Relaxed structures from a DFT study of these cases:
- an inhibitor layer of trimethoxy(propyl)silane (bound by Si(nPr)(OMe)3 → SiC5H13O2* + CH3O*) on amorphous MoO3 with 4.1 OH per nm² (a model of molybdenum's native oxide)
- a full inhibitor layer of trimethoxy(propyl)silane (bound by Si(nPr)(OMe)3 → SiC5H13O2* + CH3O*) on amorphous MoO3 with 4.1 OH per nm² (a model of molybdenum's native oxide)

They can include metastable forms and reference structures, such as a clean host or a free molecule. Learned potentials proposed many of the starting structures, and made any amorphous part.

A slab (C6H22Mo24O78Si), relaxed in r2SCAN+rVV10 with the first 43 atoms held:
131
Lattice="13 0 0 -6.5 11.2583 0 0 0 32.5" pbc="T T F"
O -2.151 4.494 6
O -0.95 9.185 7.229
O 8.567 1.091 7.396
Mo -2.117 4.834 7.626
O -1.539 6.527 7.747
O 6.435 5.624 7.984
O 9.152 5.327 8.115
O -0.499 4.087 8.322
O 10.257 3.019 8.43
O 5.813 8.746 8.506
O 2.169 2.164 8.592
O 3.189 4.625 8.637
Mo -1.074 8.255 8.609
O 0.763 7.199 8.722
Mo 8.963 1.84 8.828
O 2.924 8.847 8.979
O 7.749 3.328 9.081
Mo 7.602 5.463 9.164
O -2.623 8.65 9.317
O 4.824 2.537 9.488
Mo 2.947 3.269 9.6
O 0.022 9.267 9.84
O 9.829 0.616 9.915
O -0.38 1.605 9.937
O 7.693 7.056 9.885
Mo 1.635 8.255 9.87
Mo -0.291 3.282 9.985
O -5.095 9.765 10.029
O 7.378 1.193 10.089
Mo 6.277 8.704 10.109
O -2.503 11.09 10.23
Mo 6.331 2.698 10.397
O 1.331 3.843 10.587
O 6.424 4.612 10.554
O -1.199 6.78 10.633
O 5.244 7.024 10.683
O 5.21 9.742 10.908
Mo -3.538 9.984 10.949
O 9.081 5.018 10.977
O -1.529 3.874 11.064
O 2.178 7.141 11.236
O 3.85 4.557 11.278
O 2.118 9.838 11.312
O 3.002 2.059 11.475
Mo 9.016 0.255 11.624
O 9.061 2.457 11.683
Mo 4.906 5.76 11.886
O -2.701 8.587 11.965
O 5.963 2.44 12.053
Mo 9.66 4.036 12.281
Mo -1.498 7.233 12.259
O 7.325 8.251 12.291
O -4.083 10.902 12.355
O 10.316 0.207 12.668
O 0.183 7.713 12.75
O 7.539 0.537 12.856
O -2.138 5.756 12.963
O 0.828 2.046 13.144
O 6.118 5.111 13.056
O 3.913 6.669 13.084
Mo 2.728 1.71 13.159
Mo 1.952 7.016 13.208
O 11.034 3.003 13.507
O 4.556 0.764 13.633
O 8.585 4.386 13.605
O 1.477 5.499 13.755
O 3.314 3.101 13.897
Mo 6.281 1.221 13.984
Mo 7.275 8.378 14.02
Mo -0.595 2.247 14.338
O -1.744 8.155 14.364
O 2.178 8.082 14.539
O 5.886 9.356 14.45
O 6.512 2.906 14.615
O -4.275 9.089 14.726
O 7.176 6.728 14.761
O 2.169 0.765 14.949
Mo 6.744 4.828 14.912
H 2.941 9.368 14.988
H -2.2 10.86 14.992
O 11.929 0.737 15.083
O 3.45 10.176 15.305
O 6.595 0.309 15.361
O -0.176 3.309 15.604
O 5.281 5.043 15.688
Mo -2.438 8.376 15.925
O -2.416 10.465 15.862
H -2.731 5.463 16.097
H -1.596 4.271 16.208
H 1.813 4.668 16.22
O -3.351 6.949 16.173
Mo 5.017 10.139 16.237
O -2.536 4.523 16.333
O 7.894 4.549 16.27
Mo -4.311 11.048 16.445
H 2.753 6.149 16.503
O -6.014 10.503 16.609
O 0.687 6.302 16.722
C 1.903 5.553 16.846
O 5.042 8.597 16.889
O -1.028 8.171 17.049
H 1.652 9.378 16.995
O 10.257 2.228 17.441
O -3.734 9.284 17.374
Mo 9.051 3.453 17.507
H 10.812 0.852 17.612
H 5.561 1.911 17.634
O 2.449 0.897 17.675
O 7.544 2.399 17.72
H 5.9 3.662 17.716
Si 0.341 7.517 17.75
H -4.459 8.733 17.689
O 4.559 11.133 17.687
H 2.071 5.245 17.883
C 1.63 8.817 17.937
H 2.605 8.322 18.015
C 6.2 2.676 18.077
H -0.002 11.024 18.051
H -0.831 5.054 18.867
O 9.19 4.298 18.954
H -2.057 6.332 19.039
C 0.102 10.539 19.025
C 1.424 9.787 19.109
H 2.252 10.503 19.116
H 6.109 2.645 19.165
O -0.08 6.969 19.22
H -0.751 9.869 19.156
C -1.088 5.976 19.398
H 6.536 0.049 19.798
H 1.476 9.237 20.052
H -1.168 5.76 20.462

A slab (C18H54Mo24O84Si3), relaxed in r2SCAN+rVV10 with the first 43 atoms held:
183
Lattice="13 0 0 -6.5 11.2583 0 0 0 32.5" pbc="T T F"
O -2.151 4.494 6
O -0.95 9.185 7.229
O 8.567 1.091 7.396
Mo -2.117 4.834 7.626
O -1.539 6.527 7.747
O 6.435 5.624 7.984
O 9.152 5.327 8.115
O -0.499 4.087 8.322
O 10.257 3.019 8.43
O 5.813 8.746 8.506
O 2.169 2.164 8.592
O 3.189 4.625 8.637
Mo -1.074 8.255 8.609
O 0.763 7.199 8.722
Mo 8.963 1.84 8.828
O 2.924 8.847 8.979
O 7.749 3.328 9.081
Mo 7.602 5.463 9.164
O -2.623 8.65 9.317
O 4.824 2.537 9.488
Mo 2.947 3.269 9.6
O 0.022 9.267 9.84
O 9.829 0.616 9.915
O -0.38 1.605 9.937
O 7.693 7.056 9.885
Mo 1.635 8.255 9.87
Mo -0.291 3.282 9.985
O -5.095 9.765 10.029
O 7.378 1.193 10.089
Mo 6.277 8.704 10.109
O -2.503 11.09 10.23
Mo 6.331 2.698 10.397
O 1.331 3.843 10.587
O 6.424 4.612 10.554
O -1.199 6.78 10.633
O 5.244 7.024 10.683
O 5.21 9.742 10.908
Mo -3.538 9.984 10.949
O 9.081 5.018 10.977
O -1.529 3.874 11.064
O 2.178 7.141 11.236
O 3.85 4.557 11.278
O 2.118 9.838 11.312
O 3.021 2.057 11.469
Mo 9.026 0.255 11.624
O 9.108 2.455 11.689
Mo 4.876 5.784 11.903
O -2.683 8.614 12.003
O 5.978 2.44 12.052
Mo 9.664 4.045 12.287
Mo -1.497 7.243 12.253
O 7.224 8.21 12.335
O -4.101 10.886 12.353
O 10.336 0.21 12.664
O 0.149 7.758 12.743
O 7.56 0.567 12.834
O 6.076 5.117 13.024
O -2.15 5.78 12.99
Mo 2.719 1.641 13.124
O 0.809 1.874 13.067
O 3.915 6.761 13.107
Mo 2.012 7.244 13.231
O 4.571 0.771 13.55
O 11.084 3.075 13.615
O 8.565 4.374 13.595
Mo 6.255 1.238 13.935
O 3.199 3.03 13.946
O 1.532 5.895 14.118
Mo 7.279 8.351 14.056
Mo -0.521 2.193 14.338
O 2.164 8.597 14.269
O 5.899 9.603 14.29
O -4.161 8.953 14.463
O 6.276 2.913 14.588
O 7.214 6.675 14.698
O -1.662 8.212 14.674
O 2.2 0.643 14.977
Mo 6.676 4.787 14.953
H 2.604 10.077 14.971
H 10.537 4.138 15.084
O 12.026 0.729 15.209
O 6.614 0.284 15.302
O 3.263 10.752 15.279
H 9.341 1.287 15.427
O 0.152 3.216 15.487
O 8.914 2.155 15.571
O 5.22 5.18 15.679
Mo 4.865 9.987 15.84
H 2.8 4.255 15.996
O 10.415 4.433 16.005
H -2.983 5.335 15.977
Mo -2.598 8.411 16.103
O 4.185 8.472 16.065
H -1.141 10.891 16.052
O -3.492 6.952 16.239
O 7.722 4.405 16.291
H 0.678 9.144 16.447
O -1.975 10.478 16.364
O 6.772 8.744 16.451
Mo 2.771 0.264 16.597
H 7.678 9.21 16.713
H 1.382 4.949 16.779
C 2.443 4.743 16.903
O -4.01 9.614 16.9
H 2.996 5.677 17.037
O 3.888 1.684 17.106
H 5.748 7.075 17.086
Mo 9.234 3.035 17.24
H 1.697 7.903 17.206
H 2.195 9.607 17.243
C 1.342 8.934 17.288
H 7.506 7.04 17.374
C 6.61 7.659 17.398
H 6.275 1.228 17.501
O -1.462 8.065 17.546
O 10.645 2.218 17.632
O 5.062 10.61 17.56
O 1.497 0.592 17.661
H 7.618 0.184 18.072
O 5.289 3.536 18.139
O 2.605 3.907 18.057
C 7.056 1.098 18.246
O 7.928 2.203 18.202
H -2.259 6.04 18.192
Si 3.818 2.854 18.285
O 9.408 4.491 18.405
H 6.447 8.072 18.393
H 6.651 5.017 18.46
O 0.695 9.17 18.535
H 0.357 5.825 18.55
H 3.944 7.578 18.638
H -1.582 4.519 18.832
C -2.45 5.185 18.841
C 5.767 4.601 18.942
Si -0.737 8.514 18.951
H -0.277 2.107 19.062
H 5.013 5.387 19.057
H 6.603 1.063 19.24
H -2.108 10.486 19.246
Si 4.79 10.6 19.201
O 3.263 11.161 19.328
H -3.663 7.742 19.445
H -4.424 9.324 19.379
C 0.491 6.214 19.563
H 1.499 6.627 19.649
C 3.83 8.097 19.594
H 2.838 8.554 19.623
O 4.857 9.067 19.767
H -5.946 11.06 19.77
H 2.72 1.341 19.85
C 3.529 2.077 19.946
H 6.058 4.24 19.934
H -2.63 5.55 19.854
O -0.491 7.197 19.882
C -1.708 9.737 19.942
C 12.614 0.227 20.136
C -0.317 1.758 20.096
C -3.987 8.588 20.058
H 4.424 1.505 20.22
H 10.584 2.284 20.308
H 0.389 5.388 20.267
H 3.914 7.37 20.404
H 1.697 10.509 20.486
H 0.624 2.07 20.558
H -0.97 10.273 20.553
C 2.567 11.162 20.571
H 8.225 8.234 20.725
H 8.738 0.921 20.793
C 11.529 2.421 20.838
H 2.291 3.629 20.787
C -2.828 9.193 20.839
H -1.308 3.495 20.947
C 3.182 3.061 21.071
H 3.983 3.798 21.186
H 6.02 11.147 21.176
H 3.196 10.812 21.396
H -2.41 8.447 21.52
H -3.207 10.008 21.465
H 11.418 2.003 21.843
H 2.135 1.628 22.315
C 2.948 2.354 22.401
H 3.842 1.809 22.714
H 2.689 3.058 23.194

A slab (H6Mo24O75), relaxed in r2SCAN+rVV10 with the first 43 atoms held:
105
Lattice="13 0 0 -6.5 11.2583 0 0 0 32.5" pbc="T T F"
O -2.151 4.494 6
O -0.95 9.185 7.229
O 8.567 1.091 7.396
Mo -2.117 4.834 7.626
O -1.539 6.527 7.747
O 6.435 5.624 7.984
O 9.152 5.327 8.115
O -0.499 4.087 8.322
O 10.257 3.019 8.43
O 5.813 8.746 8.506
O 2.169 2.164 8.592
O 3.189 4.625 8.637
Mo -1.074 8.255 8.609
O 0.763 7.199 8.722
Mo 8.963 1.84 8.828
O 2.924 8.847 8.979
O 7.749 3.328 9.081
Mo 7.602 5.463 9.164
O -2.623 8.65 9.317
O 4.824 2.537 9.488
Mo 2.947 3.269 9.6
O 0.022 9.267 9.84
O 9.829 0.616 9.915
O -0.38 1.605 9.937
O 7.693 7.056 9.885
Mo 1.635 8.255 9.87
Mo -0.291 3.282 9.985
O -5.095 9.765 10.029
O 7.378 1.193 10.089
Mo 6.277 8.704 10.109
O -2.503 11.09 10.23
Mo 6.331 2.698 10.397
O 1.331 3.843 10.587
O 6.424 4.612 10.554
O -1.199 6.78 10.633
O 5.244 7.024 10.683
O 5.21 9.742 10.908
Mo -3.538 9.984 10.949
O 9.081 5.018 10.977
O -1.529 3.874 11.064
O 2.178 7.141 11.236
O 3.85 4.557 11.278
O 2.118 9.838 11.312
O 3.046 2.054 11.465
Mo 9.033 0.25 11.626
O 9.084 2.451 11.719
Mo 4.907 5.761 11.885
O -2.721 8.579 11.964
O 5.975 2.44 12.054
Mo 9.673 4.046 12.286
Mo -1.506 7.234 12.257
O -4.083 10.903 12.349
O 7.089 8.261 12.376
O 10.332 0.188 12.668
O 0.165 7.752 12.753
O 7.552 0.512 12.855
O -2.118 5.739 12.943
Mo 2.793 1.689 13.149
O 0.898 2.084 13.089
O 6.11 5.091 13.081
O 3.919 6.675 13.078
Mo 1.963 7.107 13.213
O 11.13 3.112 13.488
O 4.591 0.707 13.592
O 8.62 4.406 13.629
O 3.396 3.069 13.893
O 1.484 5.649 13.905
Mo 6.3 1.175 13.988
Mo 7.063 8.361 14.113
Mo -0.489 2.347 14.287
O -1.87 7.979 14.382
O 2.223 8.275 14.438
O 6.579 2.864 14.612
O -4.492 9.119 14.718
O 5.675 9.283 14.696
O 7.089 6.688 14.827
O 2.234 0.721 14.925
O 12.036 0.805 14.943
Mo 6.708 4.771 14.908
H -2.162 10.606 14.943
H 2.896 9.582 15.041
O 6.594 0.253 15.357
O 3.373 10.39 15.386
O 0.064 3.348 15.563
O 5.263 4.905 15.718
O -2.412 10.25 15.816
Mo -2.395 8.2 16.011
O 7.924 4.618 16.283
O -3.304 6.618 16.312
Mo 4.937 10.461 16.314
O 10.267 3.171 16.417
H -0.585 4.518 16.436
Mo -4.303 10.947 16.385
O -6.05 10.609 16.623
Mo 9.731 4.727 16.92
O -1.182 5.151 16.931
H -0.822 6.057 16.95
O -1.007 7.939 16.94
H 10.829 1.504 17.097
O -3.794 9.114 17.301
O 4.842 9.15 17.344
O 11.024 0.603 17.437
O 2.591 0.721 17.637
H -4.511 8.583 17.666
O 9.533 4.68 18.578

A slab (C6H22Mo24O78Si), relaxed in r2SCAN+rVV10 with the first 43 atoms held:
131
Lattice="13 0 0 -6.5 11.2583 0 0 0 32.5" pbc="T T F"
O -2.151 4.494 6
O -0.95 9.185 7.229
O 8.567 1.091 7.396
Mo -2.117 4.834 7.626
O -1.539 6.527 7.747
O 6.435 5.624 7.984
O 9.152 5.327 8.115
O -0.499 4.087 8.322
O 10.257 3.019 8.43
O 5.813 8.746 8.506
O 2.169 2.164 8.592
O 3.189 4.625 8.637
Mo -1.074 8.255 8.609
O 0.763 7.199 8.722
Mo 8.963 1.84 8.828
O 2.924 8.847 8.979
O 7.749 3.328 9.081
Mo 7.602 5.463 9.164
O -2.623 8.65 9.317
O 4.824 2.537 9.488
Mo 2.947 3.269 9.6
O 0.022 9.267 9.84
O 9.829 0.616 9.915
O -0.38 1.605 9.937
O 7.693 7.056 9.885
Mo 1.635 8.255 9.87
Mo -0.291 3.282 9.985
O -5.095 9.765 10.029
O 7.378 1.193 10.089
Mo 6.277 8.704 10.109
O -2.503 11.09 10.23
Mo 6.331 2.698 10.397
O 1.331 3.843 10.587
O 6.424 4.612 10.554
O -1.199 6.78 10.633
O 5.244 7.024 10.683
O 5.21 9.742 10.908
Mo -3.538 9.984 10.949
O 9.081 5.018 10.977
O -1.529 3.874 11.064
O 2.178 7.141 11.236
O 3.85 4.557 11.278
O 2.118 9.838 11.312
O 3.003 2.056 11.468
Mo 9.021 0.253 11.624
O 9.062 2.454 11.685
Mo 4.906 5.761 11.885
O -2.702 8.587 11.97
O 5.966 2.445 12.055
Mo 9.657 4.036 12.285
Mo -1.503 7.23 12.259
O 7.304 8.275 12.329
O -4.08 10.903 12.355
O 10.314 0.198 12.677
O 0.177 7.711 12.747
O 7.536 0.533 12.847
O -2.14 5.75 12.962
O 0.839 2.061 13.144
O 6.13 5.122 13.051
O 3.913 6.663 13.085
Mo 2.732 1.712 13.155
Mo 1.952 7.02 13.202
O 11.045 2.998 13.49
O 4.571 0.756 13.618
O 8.581 4.38 13.61
O 1.472 5.512 13.778
O 3.339 3.097 13.888
Mo 6.286 1.224 13.972
Mo 7.281 8.371 14.063
Mo -0.592 2.244 14.333
O -1.737 8.133 14.383
O 2.175 8.104 14.511
O 5.889 9.315 14.55
O 6.508 2.912 14.613
O 7.21 6.705 14.774
O -4.263 9.069 14.769
O 2.187 0.767 14.938
Mo 6.723 4.826 14.906
H -2.191 10.86 14.969
O 11.932 0.725 15.056
H 2.927 9.334 15.112
O 6.606 0.321 15.357
O 3.451 10.134 15.423
O -0.192 3.295 15.617
O 5.237 5.061 15.629
O -2.394 10.48 15.849
Mo -2.365 8.392 15.966
H -2.745 5.371 16.081
H -1.702 4.14 16.187
O 10.353 4.396 16.19
O 7.822 4.58 16.327
H 0.779 5.919 16.313
O -3.216 6.945 16.31
Mo 5.029 10.19 16.321
H 2.543 5.947 16.442
Mo -4.281 11.072 16.45
O -5.991 10.575 16.648
C 1.617 6.142 16.981
O -0.897 8.307 17.031
O 5.124 8.7 17.073
O 9.623 2.055 17.225
H 5.602 3.206 17.411
O 1.616 7.509 17.379
O -3.694 9.309 17.382
H 10.545 0.885 17.531
H 6.365 1.59 17.493
Mo 8.935 3.582 17.626
H 0.881 10.576 17.605
O 11.054 0.025 17.692
O 2.519 0.931 17.662
H -4.407 8.746 17.705
H 1.568 5.485 17.854
C 6.154 2.509 18.047
Si 0.398 8.276 18.113
H -1.547 11.151 18.438
O 7.36 3.116 18.478
C 0.952 9.983 18.525
H -0.88 5.663 18.693
H 2.021 9.926 18.761
H 5.554 2.282 18.927
O 9.77 4.324 18.886
H -2.127 6.861 19.095
C -1.152 6.463 19.388
O -0.171 7.494 19.417
H -1.76 9.713 19.43
C -1.322 10.714 19.414
C 0.18 10.66 19.665
H 7.072 0.414 19.806
H 4.662 0.048 20.172
H -1.232 6.038 20.387
H 0.37 10.126 20.599
